Relaxed surfaces of Ba3CO5 (I4/mcm)

Miller indices refer to the conventional cell with roughly a = 7.0 Å, c = 10.8 Å. A slab's termination, or an adsorbate's site, needn't be the most stable one. Unless it was free, the lattice is the bulk crystal's, which may come from another functional.

A (112) slab (18 Ba, 6 C and 30 O atoms), relaxed in r2SCAN with the first 22 atoms held:
54
Lattice="7.3514 0 0 0 10.2671 0 0 0 26.8237" pbc="T T F"
O 0.182 0 11.575
C 3.857 2.567 11.575
O 0.182 5.134 11.575
C 3.857 7.7 11.575
O 2.464 7.7 11.824
O 4.447 6.548 12.15
Ba 7.042 7.7 12.078
O 4.447 8.852 12.15
O 3.643 2.567 12.974
Ba 2.065 0 13.412
Ba 5.741 0.704 13.412
Ba 5.741 4.43 13.412
Ba 2.065 5.134 13.412
O 0.488 2.567 13.85
O 7.035 6.548 14.674
Ba 4.44 7.7 14.745
O 7.035 8.852 14.674
O 1.666 7.7 15
O 3.948 0 15.249
C 0.273 2.567 15.249
O 3.948 5.134 15.249
C 0.273 7.7 15.249
O 6.012 1.974 8.057
O 3.687 4.937 8.233
C 7.209 2.303 8.364
Ba 3.453 2.7 8.424
O 0.737 1.359 8.596
O 0.218 3.526 8.563
O 0.053 7.937 9.483
Ba 5.625 5.598 9.569
Ba 1.926 5.904 9.66
Ba 5.742 9.925 9.746
Ba 1.967 9.533 9.803
O 4.064 7.735 10.175
O 3.253 1.39 11.001
O 3.232 3.693 11.011
Ba 0.69 2.617 11.199
O 5.234 2.552 11.312
O 6.248 2.552 15.511
Ba 3.44 2.617 15.625
O 0.877 1.39 15.823
O 0.898 3.693 15.812
O 0.066 7.735 16.649
Ba 2.163 9.533 17.02
Ba 5.739 9.925 17.078
Ba 2.204 5.904 17.163
Ba 5.856 5.598 17.255
O 4.077 7.937 17.34
O 3.393 1.359 18.227
O 3.912 3.526 18.261
Ba 0.677 2.7 18.4
C 4.272 2.303 18.459
O 0.443 4.937 18.59
O 5.469 1.974 18.766

A (112) slab (18 Ba, 6 C and 30 O atoms), relaxed in r2SCAN with the first 18 atoms held:
54
Lattice="7.3514 0 0 0 10.2671 0 0 0 25.9992" pbc="T T F"
O 3.268 1.415 11.575
Ba 0.673 2.567 11.646
O 3.268 3.719 11.575
O 5.251 2.567 11.9
O 0.182 0 12.15
C 3.857 2.567 12.15
O 0.182 5.134 12.15
C 3.857 7.7 12.15
O 2.464 7.7 12.399
O 4.447 6.548 12.725
Ba 7.042 7.7 12.653
O 4.447 8.852 12.725
O 3.643 2.567 13.549
Ba 2.065 0 13.987
Ba 5.741 0.704 13.987
Ba 5.741 4.43 13.987
Ba 2.065 5.134 13.987
O 0.488 2.567 14.425
Ba 4.151 7.7 7.653
O 6.618 6.585 8.229
O 6.618 8.816 8.229
O 1.272 7.7 8.322
Ba 3.273 2.567 8.451
O 3.67 5.176 8.487
O 3.67 10.225 8.487
C 7.265 7.7 8.649
O 5.944 2.567 8.747
C 7.202 2.567 8.929
O 0.509 1.464 9.108
O 0.509 3.67 9.108
Ba 5.538 5.216 10.139
Ba 1.873 5.828 10.076
Ba 1.873 9.573 10.076
Ba 5.538 10.185 10.139
O 7.222 7.7 10.161
O 4.063 7.7 10.778
Ba 4.422 7.7 15.226
O 7.089 6.553 15.444
O 7.089 8.848 15.444
O 1.728 7.7 15.693
C 0.296 2.567 15.843
C 0.353 7.7 15.978
O 4.077 0.045 16.135
Ba 3.347 2.567 16.114
O 6.255 2.567 16.14
O 4.077 5.088 16.135
O 0.895 1.4 16.388
O 0.895 3.734 16.388
O 0.207 7.7 17.406
Ba 6.183 5.22 17.462
Ba 6.183 10.181 17.462
Ba 2.37 5.914 17.753
Ba 2.37 9.487 17.753
O 3.941 7.7 17.973

A (111) slab (30 Ba, 10 C and 50 O atoms), relaxed in r2SCAN with the first 32 atoms held:
90
Lattice="10.2671 0 0 -5.1336 11.7095 0 0 0 27.3348" pbc="T T F"
O 2.567 1.475 11.603
O -2.567 7.214 11.84
Ba 2.567 9.15 11.993
O -1.415 5.229 12.153
O 6.548 5.229 12.153
Ba 0 0.114 12.514
Ba 5.134 0.114 12.514
C -2.567 5.969 12.514
C 2.567 5.969 12.514
O 1.415 6.709 12.875
O 3.719 6.709 12.875
Ba 7.7 2.787 13.035
O 2.567 4.724 13.188
O -2.567 10.463 13.425
O 0 2.479 13.667
O 5.134 2.479 13.667
Ba -0.704 8.334 13.667
Ba 5.837 8.334 13.667
O -2.567 6.204 13.91
O 7.7 0.234 14.147
Ba 2.567 2.17 14.3
O 1.415 9.958 14.46
O 3.719 9.958 14.46
Ba 0 4.844 14.821
Ba 5.134 4.844 14.821
C -2.567 10.698 14.821
C 2.567 10.698 14.821
O -3.719 11.438 15.182
O -1.415 11.438 15.182
Ba 2.567 7.517 15.342
O -2.567 9.453 15.495
O 7.7 3.483 15.732
Ba 0.12 2.044 8.371
Ba 2.726 4.91 8.537
C -2.517 8.046 8.512
O -3.688 8.602 8.535
O -1.454 8.79 8.498
O -2.402 6.775 8.639
O 7.979 0.983 8.849
O 0.135 4.432 8.946
Ba 4.317 10.186 9.023
O 5.067 4.753 9.141
Ba 0.656 10.827 9.09
O 2.326 8.787 9.273
Ba 7.629 4.268 9.434
O 2.456 2.476 9.532
O 1.4 0.449 9.9
O 3.715 0.543 9.895
Ba 0.1 7.12 10.124
C 2.553 1.214 10.216
C 7.869 1.17 10.246
Ba 5.276 6.884 10.467
O 6.678 1.832 10.591
O 8.963 1.981 10.678
Ba -2.581 9.939 10.759
O 2.765 11.625 10.873
O 2.574 5.738 11.097
Ba 4.51 3.323 11.187
O 5.111 9.431 11.298
O -0.025 9.512 11.315
Ba 0.699 3.702 11.451
Ba 9.568 1.255 15.884
O 0.023 7.236 16.036
O 5.158 7.156 16.019
Ba 5.757 1.634 16.147
O 2.559 10.929 16.238
O 2.369 5.042 16.461
Ba -2.553 6.728 16.576
O 1.304 2.976 16.657
O 3.589 3.126 16.744
Ba -0.142 9.783 16.868
C 7.714 3.744 17.119
C 2.398 3.787 17.088
Ba 5.034 9.547 17.211
O 6.552 4.415 17.439
O -1.4 4.508 17.435
O 7.811 2.481 17.803
Ba 2.638 0.69 17.901
O 2.808 7.88 18.062
O 5.2 0.204 18.193
Ba 4.477 5.841 18.245
Ba 0.816 6.481 18.312
O -0.135 0.526 18.389
O 2.288 3.975 18.485
O -2.732 9.892 18.696
Ba 7.541 0.048 18.798
O 6.588 7.877 18.837
O -1.446 8.065 18.8
C -2.617 8.621 18.823
Ba -0.12 2.913 18.964
